Relaxed structures from a DFT study of As on Ge's site at the 30° Shockley partial in Ge (Fd-3m)

They can include metastable forms and reference structures, such as a clean host or a free molecule. Learned potentials proposed many of the starting structures, and made any amorphous part.

The defect in the dipole's cell (AsGe575, charge -1), relaxed in r2SCAN:
576
Lattice="21.4749 -19.7064 0.976 20.3655 19.7064 -0.8394 0 0 16.0607" pbc="T T T"
Ge 12.513 9.43 -0.342
Ge 28.773 10.244 -0.283
Ge 17.224 6.146 -0.166
Ge 26.494 6.96 -0.184
Ge 19.525 9.417 -0.153
Ge 26.471 9.409 -0.196
Ge 14.851 10.251 -0.226
Ge 14.873 12.726 -0.212
Ge 17.279 3.687 -0.095
Ge 24.243 3.683 -0.073
Ge 24.188 6.137 -0.132
Ge 19.546 6.959 -0.135
Ge 21.846 10.233 -0.147
Ge 21.853 12.691 -0.12
Ge 17.219 13.521 -0.133
Ge 24.17 13.511 -0.146
Ge 17.277 15.982 -0.06
Ge 24.207 15.968 -0.081
Ge 21.941 2.859 -0.049
Ge 19.621 16.809 -0.031
Ge 19.748 -0.417 0.087
Ge 15.2 0.404 0.072
Ge 22.048 0.403 0.065
Ge 12.936 -0.431 0.152
Ge 12.97 -2.903 0.285
Ge 26.877 -2.863 0.275
Ge 29.329 -6.943 0.426
Ge 10.747 -6.307 0.458
Ge 31.663 -6.079 0.524
Ge 10.741 -3.9 0.457
Ge 31.668 -3.581 0.469
Ge 8.41 -7.03 0.581
Ge 6.144 -2.897 0.698
Ge 34.039 -2.807 0.86
Ge 6.21 -0.411 0.871
Ge 3.957 0.428 0.966
Ge 41.307 -0.425 1.102
Ge 39.024 0.413 1.159
Ge 4.235 2.887 1.197
Ge 34.287 -0.354 1.287
Ge 6.604 3.688 1.278
Ge 6.649 6.156 1.366
Ge 34.563 3.755 1.483
Ge 34.581 6.195 1.534
Ge 8.997 6.944 1.578
Ge 11.347 10.277 1.637
Ge 32.25 3.008 1.713
Ge 13.712 6.139 1.744
Ge 29.941 7.036 1.703
Ge 29.934 9.466 1.71
Ge 9.602 -0.655 1.792
Ge 11.435 2.811 1.752
Ge 13.755 3.673 1.831
Ge 27.657 6.159 1.82
Ge 16.04 6.963 1.823
Ge 16.028 9.428 1.796
Ge 25.314 10.226 1.821
Ge 25.313 12.676 1.844
Ge 18.457 2.864 1.939
Ge 25.408 2.87 1.943
Ge 20.769 3.681 1.947
Ge 27.701 3.705 1.88
Ge 20.712 6.137 1.884
Ge 23.025 6.955 1.876
Ge 23.001 9.409 1.859
Ge 18.359 10.238 1.85
Ge 18.376 12.699 1.878
Ge 20.703 13.516 1.897
Ge 30.089 -0.385 2.032
Ge 20.756 15.975 1.968
Ge 23.08 16.805 1.951
Ge 16.288 -0.42 2.134
Ge 23.227 -0.418 2.081
Ge 11.75 0.383 2.132
Ge 18.587 0.408 2.093
Ge 25.514 0.413 2.058
Ge 18.769 -16.82 2.185
Ge 21.089 -15.988 2.166
Ge 21.138 -13.529 2.243
Ge 21.065 -3.692 2.212
Ge 16.421 -2.877 2.225
Ge 23.375 -2.872 2.219
Ge 16.522 -12.693 2.302
Ge 23.464 -12.709 2.26
Ge 16.522 -10.243 2.33
Ge 23.479 -10.247 2.294
Ge 18.833 -9.423 2.29
Ge 25.809 -9.431 2.343
Ge 18.81 -6.968 2.279
Ge 25.797 -6.967 2.323
Ge 14.172 -6.167 2.345
Ge 21.122 -6.149 2.269
Ge 14.129 -3.713 2.291
Ge 28.082 -3.675 2.323
Ge 32.254 0.644 2.327
Ge 28.126 -6.142 2.405
Ge 9.583 -3.012 2.431
Ge 30.402 -2.813 2.403
Ge 30.493 -10.275 2.509
Ge 11.894 -9.463 2.457
Ge 11.881 -7.024 2.48
Ge 32.843 -6.942 2.567
Ge 7.256 -6.221 2.61
Ge 7.277 -3.781 2.652
Ge 35.193 -6.154 2.768
Ge 35.238 -3.686 2.844
Ge 7.58 0.373 2.8
Ge 37.611 -2.893 2.935
Ge 2.85 -0.429 2.967
Ge 0.573 0.416 3.022
Ge 37.906 -0.435 3.157
Ge 35.647 0.394 3.227
Ge 7.801 2.822 3.269
Ge 35.7 2.877 3.438
Ge 10.176 6.082 3.622
Ge 33.429 7.005 3.563
Ge 10.172 3.584 3.684
Ge 31.105 3.881 3.698
Ge 31.091 6.288 3.703
Ge 12.51 6.942 3.724
Ge 12.514 9.427 3.675
Ge 28.782 10.247 3.746
Ge 26.5 6.969 3.835
Ge 26.475 9.42 3.821
Ge 14.853 10.242 3.792
Ge 14.876 12.711 3.813
Ge 14.949 2.856 3.885
Ge 28.872 2.893 3.878
Ge 17.271 3.683 3.925
Ge 24.247 3.686 3.946
Ge 17.216 6.144 3.852
Ge 24.194 6.141 3.885
Ge 19.541 6.957 3.883
Ge 19.523 9.417 3.863
Ge 21.845 10.235 3.87
Ge 21.858 12.694 3.896
Ge 17.216 13.518 3.888
Ge 24.178 13.513 3.87
Ge 24.226 15.972 3.932
Ge 28.917 0.421 4.021
Ge 21.945 2.863 3.967
Ge 17.273 15.979 3.967
Ge 19.612 16.807 3.991
Ge 19.784 -0.414 4.097
Ge 26.647 -0.409 4.096
Ge 15.076 0.402 4.123
Ge 22.076 0.408 4.082
Ge 22.226 -16.817 4.164
Ge 17.635 -15.985 4.216
Ge 24.564 -15.987 4.191
Ge 17.592 -3.697 4.233
Ge 24.56 -3.694 4.249
Ge 19.894 -2.87 4.208
Ge 12.769 -0.456 4.231
Ge 17.67 -13.527 4.289
Ge 24.621 -13.525 4.271
Ge 19.985 -12.704 4.261
Ge 26.96 -12.713 4.339
Ge 19.992 -10.245 4.294
Ge 15.365 -9.426 4.348
Ge 22.312 -9.427 4.298
Ge 15.344 -6.976 4.341
Ge 22.292 -6.968 4.285
Ge 17.648 -6.151 4.287
Ge 24.614 -6.152 4.315
Ge 12.972 -2.904 4.308
Ge 26.875 -2.859 4.292
Ge 13.067 -10.27 4.431
Ge 26.986 -10.243 4.365
Ge 29.335 -6.943 4.439
Ge 29.325 -9.427 4.487
Ge 10.699 -6.174 4.484
Ge 31.674 -6.087 4.535
Ge 10.684 -3.711 4.49
Ge 31.688 -3.592 4.473
Ge 8.403 -7.016 4.606
Ge 6.187 -2.93 4.708
Ge 6.403 -0.462 4.823
Ge 34.084 -2.85 4.853
Ge 4.102 0.405 4.939
Ge 32.323 0.637 4.902
Ge 41.259 -0.427 5.149
Ge 34.472 -0.416 5.204
Ge 38.984 0.413 5.215
Ge 4.256 2.876 5.203
Ge 6.617 3.679 5.274
Ge 6.657 6.15 5.371
Ge 34.59 3.769 5.469
Ge 34.591 6.206 5.544
Ge 32.295 2.983 5.601
Ge 9.002 6.942 5.588
Ge 29.942 9.449 5.741
Ge 11.345 10.277 5.653
Ge 11.404 2.793 5.783
Ge 13.7 6.128 5.766
Ge 27.661 6.154 5.835
Ge 16.032 6.956 5.844
Ge 29.954 7.013 5.75
Ge 16.024 9.424 5.818
Ge 25.312 10.223 5.841
Ge 30.286 -0.354 5.944
Ge 13.737 3.655 5.852
Ge 27.709 3.701 5.885
Ge 20.714 6.138 5.899
Ge 23.027 6.954 5.891
Ge 23 9.408 5.875
Ge 18.357 10.235 5.868
Ge 18.376 12.697 5.895
Ge 25.307 12.672 5.868
Ge 20.704 13.517 5.912
Ge 18.461 2.865 5.953
Ge 25.416 2.867 5.958
Ge 20.772 3.682 5.962
Ge 20.759 15.977 5.982
Ge 23.086 16.807 5.961
Ge 16.323 -0.421 6.104
Ge 23.228 -0.417 6.115
Ge 18.611 0.41 6.082
Ge 25.52 0.411 6.1
Ge 18.761 -16.818 6.206
Ge 21.083 -15.985 6.187
Ge 21.065 -3.691 6.228
Ge 16.425 -2.878 6.233
Ge 23.376 -2.872 6.236
Ge 21.135 -13.525 6.261
Ge 16.53 -12.688 6.311
Ge 23.46 -12.701 6.279
Ge 16.526 -10.239 6.344
Ge 23.482 -10.24 6.31
Ge 18.836 -9.42 6.307
Ge 18.81 -6.966 6.298
Ge 25.808 -6.956 6.337
Ge 21.122 -6.147 6.286
Ge 14.134 -3.717 6.313
Ge 28.11 -3.654 6.333
Ge 11.576 0.356 6.256
Ge 11.895 -9.467 6.442
Ge 25.813 -9.423 6.36
Ge 11.885 -7.031 6.441
Ge 14.177 -6.171 6.354
Ge 28.14 -6.127 6.415
Ge 30.446 -2.794 6.403
Ge 30.494 -10.278 6.523
Ge 32.837 -6.943 6.588
Ge 7.248 -6.228 6.641
Ge 9.55 -3.003 6.583
Ge 7.255 -3.791 6.707
Ge 35.188 -6.163 6.788
Ge 35.232 -3.7 6.873
Ge 2.898 -0.424 6.934
Ge 7.397 0.412 6.924
Ge 37.593 -2.888 6.956
Ge 0.61 0.415 7.006
Ge 37.798 -0.421 7.196
Ge 9.532 -0.65 7.257
Ge 35.52 0.44 7.265
Ge 7.766 2.846 7.303
Ge 35.668 2.907 7.459
Ge 10.167 6.088 7.642
Ge 33.429 7.009 7.574
Ge 10.154 3.593 7.707
Ge 31.18 3.686 7.701
Ge 31.142 6.146 7.702
Ge 12.504 6.945 7.741
Ge 12.512 9.43 7.692
Ge 26.499 6.957 7.85
Ge 26.474 9.406 7.837
Ge 14.85 10.247 7.813
Ge 28.779 10.233 7.764
Ge 14.872 12.72 7.836
Ge 14.963 2.854 7.897
Ge 28.886 2.885 7.879
Ge 17.277 3.689 7.938
Ge 17.222 6.148 7.868
Ge 24.191 6.136 7.9
Ge 19.545 6.96 7.898
Ge 19.524 9.418 7.88
Ge 21.844 10.234 7.886
Ge 21.851 12.693 7.914
Ge 17.215 13.524 7.903
Ge 24.168 13.512 7.888
Ge 29.104 0.439 7.985
Ge 21.945 2.859 7.982
Ge 24.248 3.681 7.958
Ge 17.271 15.986 7.982
Ge 24.206 15.969 7.953
Ge 19.615 16.81 8.005
Ge 19.753 -0.416 8.123
Ge 26.786 -0.403 8.073
Ge 15.197 0.405 8.105
Ge 22.055 0.403 8.105
Ge 22.233 -16.819 8.175
Ge 17.619 -15.985 8.235
Ge 24.571 -15.99 8.196
Ge 19.889 -2.871 8.224
Ge 12.934 -0.432 8.185
Ge 17.663 -13.527 8.306
Ge 24.624 -13.528 8.28
Ge 19.98 -12.704 8.278
Ge 26.965 -12.721 8.349
Ge 19.994 -10.246 8.31
Ge 22.314 -9.424 8.314
Ge 22.299 -6.964 8.299
Ge 17.639 -6.151 8.304
Ge 24.622 -6.146 8.327
Ge 17.586 -3.694 8.25
Ge 24.573 -3.685 8.259
Ge 12.969 -2.904 8.317
Ge 26.894 -2.857 8.301
Ge 13.049 -10.252 8.445
Ge 26.987 -10.249 8.378
Ge 15.36 -9.433 8.364
Ge 15.334 -6.982 8.359
Ge 29.324 -9.428 8.5
Ge 29.331 -6.943 8.454
Ge 10.748 -6.309 8.491
Ge 10.741 -3.901 8.489
Ge 31.683 -3.583 8.496
Ge 8.413 -7.038 8.621
Ge 31.664 -6.078 8.553
Ge 6.142 -2.895 8.732
Ge 34.065 -2.821 8.859
Ge 6.208 -0.409 8.905
Ge 3.953 0.428 9.001
Ge 41.281 -0.424 9.142
Ge 34.242 -0.363 9.177
Ge 38.989 0.409 9.209
Ge 4.233 2.887 9.23
Ge 6.602 3.689 9.309
Ge 6.648 6.157 9.397
Ge 34.544 3.759 9.503
Ge 34.579 6.194 9.557
Ge 8.996 6.945 9.609
Ge 32.287 2.857 9.713
Ge 29.978 6.965 9.732
Ge 29.952 9.414 9.741
Ge 11.344 10.282 9.67
Ge 9.602 -0.656 9.823
Ge 11.435 2.811 9.783
Ge 13.711 6.14 9.776
Ge 27.672 6.143 9.844
Ge 16.026 9.43 9.834
Ge 13.754 3.673 9.862
Ge 27.72 3.69 9.895
Ge 20.713 6.136 9.915
Ge 16.039 6.964 9.858
Ge 23.027 6.953 9.906
Ge 23.002 9.408 9.889
Ge 18.357 10.24 9.883
Ge 25.315 10.223 9.852
Ge 18.372 12.701 9.911
Ge 25.314 12.673 9.875
Ge 20.7 13.518 9.93
Ge 18.458 2.862 9.97
Ge 25.426 2.861 9.965
Ge 20.771 3.679 9.976
Ge 20.752 15.977 10.002
Ge 23.076 16.806 9.984
Ge 23.272 -0.417 10.103
Ge 30.235 -0.344 10.055
Ge 18.586 0.407 10.124
Ge 25.58 0.405 10.071
Ge 18.756 -16.822 10.218
Ge 21.081 -15.99 10.198
Ge 21.071 -3.69 10.24
Ge 23.384 -2.872 10.246
Ge 16.287 -0.422 10.165
Ge 11.749 0.383 10.164
Ge 21.134 -13.531 10.275
Ge 16.52 -12.696 10.331
Ge 23.461 -12.71 10.292
Ge 23.48 -10.247 10.324
Ge 18.834 -9.423 10.32
Ge 18.812 -6.968 10.309
Ge 21.125 -6.147 10.298
Ge 14.128 -3.717 10.322
Ge 28.099 -3.67 10.345
Ge 16.42 -2.879 10.256
Ge 16.523 -10.246 10.36
Ge 25.809 -9.43 10.373
Ge 25.801 -6.965 10.352
Ge 14.171 -6.173 10.377
Ge 28.129 -6.137 10.432
Ge 30.412 -2.789 10.42
Ge 30.492 -10.273 10.54
Ge 11.896 -9.473 10.489
Ge 11.881 -7.032 10.511
Ge 9.583 -3.013 10.463
Ge 32.44 0.561 10.545
Ge 32.836 -6.935 10.601
Ge 7.255 -6.221 10.642
Ge 7.278 -3.781 10.684
Ge 35.181 -6.133 10.808
Ge 7.581 0.375 10.83
Ge 35.216 -3.657 10.885
Ge 37.594 -2.88 10.973
Ge 2.839 -0.427 11
Ge 0.558 0.415 11.057
Ge 37.829 -0.418 11.215
Ge 35.539 0.42 11.191
Ge 7.802 2.824 11.299
Ge 35.669 2.889 11.46
Ge 33.426 6.984 11.594
Ge 10.172 3.586 11.715
Ge 31.135 3.75 11.7
Ge 10.176 6.084 11.653
Ge 31.115 6.187 11.748
Ge 12.513 9.431 11.707
Ge 12.51 6.945 11.755
Ge 26.479 9.411 11.848
Ge 28.789 10.231 11.762
Ge 14.848 10.254 11.827
Ge 14.866 12.729 11.848
Ge 14.95 2.855 11.914
Ge 28.867 2.883 11.91
Ge 17.217 6.142 11.883
Ge 24.2 6.136 11.91
Ge 19.541 6.957 11.912
Ge 26.508 6.959 11.858
Ge 19.524 9.416 11.893
Ge 21.845 10.234 11.899
Ge 21.859 12.693 11.925
Ge 17.21 13.524 11.92
Ge 24.179 13.513 11.899
Ge 28.985 0.426 12.012
Ge 21.952 2.86 11.993
Ge 17.272 3.681 11.955
Ge 24.257 3.68 11.967
Ge 17.263 15.984 11.997
Ge 24.226 15.972 11.961
Ge 19.603 16.809 12.023
Ge 19.794 -0.416 12.12
Ge 26.704 -0.41 12.129
Ge 22.093 0.404 12.097
Ge 22.219 -16.818 12.196
Ge 24.559 -15.987 12.221
Ge 19.895 -2.873 12.236
Ge 15.075 0.401 12.152
Ge 17.616 -15.99 12.25
Ge 17.661 -13.533 12.321
Ge 24.618 -13.526 12.302
Ge 19.977 -12.707 12.292
Ge 19.99 -10.248 12.324
Ge 22.31 -9.427 12.328
Ge 22.293 -6.968 12.315
Ge 17.647 -6.156 12.317
Ge 24.616 -6.152 12.344
Ge 17.593 -3.7 12.263
Ge 24.566 -3.693 12.277
Ge 12.972 -2.906 12.338
Ge 26.884 -2.863 12.315
Ge 12.768 -0.457 12.261
Ge 26.957 -12.714 12.369
Ge 26.984 -10.244 12.395
Ge 15.362 -9.437 12.379
Ge 15.342 -6.984 12.372
Ge 13.063 -10.287 12.463
Ge 29.321 -9.428 12.518
Ge 29.327 -6.945 12.469
Ge 10.7 -6.179 12.514
Ge 10.684 -3.715 12.52
Ge 31.654 -3.588 12.498
Ge 8.407 -7.027 12.629
Ge 31.659 -6.082 12.569
Ge 6.186 -2.927 12.736
Ge 34.012 -2.795 12.874
Ge 6.404 -0.46 12.851
Ge 4.103 0.407 12.966
Ge 41.237 -0.425 13.183
Ge 34.232 -0.318 13.176
Ge 4.256 2.877 13.232
Ge 38.955 0.415 13.251
Ge 6.617 3.68 13.304
Ge 6.658 6.151 13.401
Ge 34.566 3.732 13.523
Ge 34.572 6.178 13.581
Ge 9.002 6.944 13.618
Ge 32.253 2.951 13.723
Ge 11.345 10.283 13.684
Ge 11.404 2.793 13.812
Ge 13.7 6.128 13.795
Ge 29.956 7 13.762
Ge 16.024 9.423 13.844
Ge 29.943 9.439 13.76
Ge 13.737 3.655 13.882
Ge 27.705 3.696 13.918
Ge 20.715 6.137 13.926
Ge 27.661 6.149 13.866
Ge 16.032 6.956 13.872
Ge 23.029 6.952 13.916
Ge 23.002 9.406 13.902
Ge 18.357 10.235 13.896
Ge 25.314 10.22 13.865
Ge 18.377 12.697 13.921
Ge 25.308 12.67 13.894
Ge 20.706 13.517 13.94
Ge 18.463 2.863 13.981
Ge 25.412 2.864 13.988
Ge 20.775 3.68 13.987
Ge 20.761 15.976 14.007
Ge 23.088 16.808 13.989
Ge 16.325 -0.423 14.13
Ge 23.229 -0.42 14.136
Ge 30.168 -0.344 14.056
Ge 18.615 0.408 14.104
Ge 25.521 0.408 14.113
Ge 18.75 -16.819 14.239
Ge 21.075 -15.986 14.218
Ge 21.131 -13.527 14.292
Ge 16.515 -12.705 14.347
Ge 23.457 -12.703 14.309
Ge 23.479 -10.241 14.34
Ge 18.829 -9.428 14.338
Ge 18.807 -6.972 14.328
Ge 21.12 -6.152 14.316
Ge 14.135 -3.718 14.342
Ge 21.064 -3.694 14.258
Ge 16.426 -2.879 14.262
Ge 23.375 -2.875 14.263
Ge 11.577 0.356 14.285
Ge 16.518 -10.252 14.377
Ge 25.81 -9.424 14.39
Ge 25.804 -6.958 14.369
Ge 14.177 -6.173 14.383
Ge 28.134 -6.129 14.448
Ge 28.097 -3.657 14.365
Ge 30.425 -2.789 14.444
Ge 11.895 -9.473 14.472
Ge 11.886 -7.036 14.472
As 32.363 0.627 14.471
Ge 30.494 -10.274 14.553
Ge 32.834 -6.934 14.615
Ge 9.55 -3.002 14.611
Ge 7.249 -6.228 14.661
Ge 7.256 -3.79 14.731
Ge 35.175 -6.119 14.816
Ge 35.203 -3.636 14.894
Ge 37.586 -2.877 14.987
Ge 2.903 -0.424 14.958
Ge 0.617 0.416 15.025
Ge 7.399 0.413 14.952
Ge 37.778 -0.413 15.243
Ge 9.533 -0.65 15.285
Ge 35.471 0.415 15.291
Ge 7.767 2.847 15.332
Ge 35.666 2.881 15.505
Ge 33.423 7.007 15.613
Ge 10.155 3.593 15.736
Ge 10.168 6.088 15.672
Ge 31.125 3.774 15.757
Ge 31.11 6.213 15.76
Ge 12.505 6.945 15.77
Ge 14.964 2.854 15.925
Ge 28.858 2.893 15.933
Ge 28.972 0.435 16.047
Ge 26.692 -0.411 16.136
Ge 22.235 -16.818 16.202
Ge 24.573 -15.989 16.224
Ge 17.613 -15.989 16.271
Ge 17.659 -13.532 16.339
Ge 24.626 -13.527 16.309
Ge 19.977 -12.708 16.309
Ge 19.99 -10.249 16.34
Ge 22.31 -9.428 16.345
Ge 22.293 -6.969 16.33
Ge 17.638 -6.151 16.334
Ge 17.586 -3.695 16.28
Ge 24.56 -3.693 16.293
Ge 19.888 -2.872 16.253
Ge 26.966 -12.721 16.379
Ge 26.987 -10.248 16.408
Ge 15.358 -9.432 16.395
Ge 15.333 -6.981 16.389
Ge 24.615 -6.152 16.36
Ge 13.049 -10.253 16.479
Ge 29.324 -9.428 16.532
